Relaxed point defects in MgZnTe2 (I-42d)

Each is one defect in a periodic cell, named by the atoms that it adds and removes. Nearby atoms may have rearranged, and its site needn't be the most stable one. Unless it was free, the lattice is the bulk crystal's, which may come from another functional.

One Zn vacancy (Mg16Te32Zn15, net moment 1.9 μB), relaxed in r2SCAN:
63
Lattice="-12.6327 0 0 0 -12.6327 0 18.9491 18.9491 12.4884" pbc="T T T"
Zn -3.151 -9.472 0.007
Mg 0 -6.316 0
Zn -9.482 -3.161 0.007
Mg -6.316 0 0
Mg 0 0 0.004
Te -8.014 -7.891 1.563
Te -1.686 -7.903 1.574
Te -4.618 -4.741 1.563
Te 1.686 -4.73 1.574
Te -8.015 -1.582 1.565
Te -1.705 -1.58 1.554
Te -4.618 1.582 1.565
Te 1.705 1.58 1.554
Zn -3.15 -6.313 3.131
Zn 3.15 -6.32 3.131
Mg -6.313 -3.161 3.131
Zn -3.135 0.017 3.146
Zn 3.135 -0.017 3.146
Mg -6.32 3.161 3.131
Mg 0.01 -3.117 3.152
Mg -0.01 3.117 3.152
Te -1.576 -4.844 4.688
Te 4.726 -4.848 4.69
Te -4.733 -1.465 4.685
Te 1.526 -1.385 4.71
Te -1.526 1.385 4.71
Te 4.733 1.465 4.685
Te -4.726 4.848 4.69
Te 1.576 4.844 4.688
Mg 3.115 -3.113 6.218
Zn 6.316 0 6.242
Mg -3.115 3.113 6.218
Zn 0 6.316 6.247
Zn 6.316 6.316 6.244
Mg -3.113 -3.115 6.27
Mg 3.113 3.115 6.27
Te 1.385 1.526 7.778
Te 7.789 1.576 7.801
Te 4.848 4.726 7.798
Te 11.168 4.733 7.803
Te 1.465 7.9 7.803
Te 7.784 7.907 7.798
Te 4.844 11.057 7.801
Te 11.248 11.107 7.778
Zn 12.65 3.135 9.342
Zn 12.616 9.498 9.342
Mg 3.117 12.642 9.336
Mg 9.516 12.623 9.336
Zn 6.32 3.15 9.357
Mg 3.161 6.32 9.357
Mg 9.472 6.313 9.357
Zn 6.313 9.483 9.357
Te 7.891 4.618 10.925
Te 14.214 4.618 10.923
Te 4.741 8.014 10.925
Te 11.051 8.015 10.923
Te 7.903 10.946 10.915
Te 14.213 10.927 10.935
Te 4.73 14.319 10.915
Te 11.053 14.338 10.935
Zn 9.472 9.482 12.482
Mg 12.633 12.633 12.484
Zn 15.794 15.783 12.482
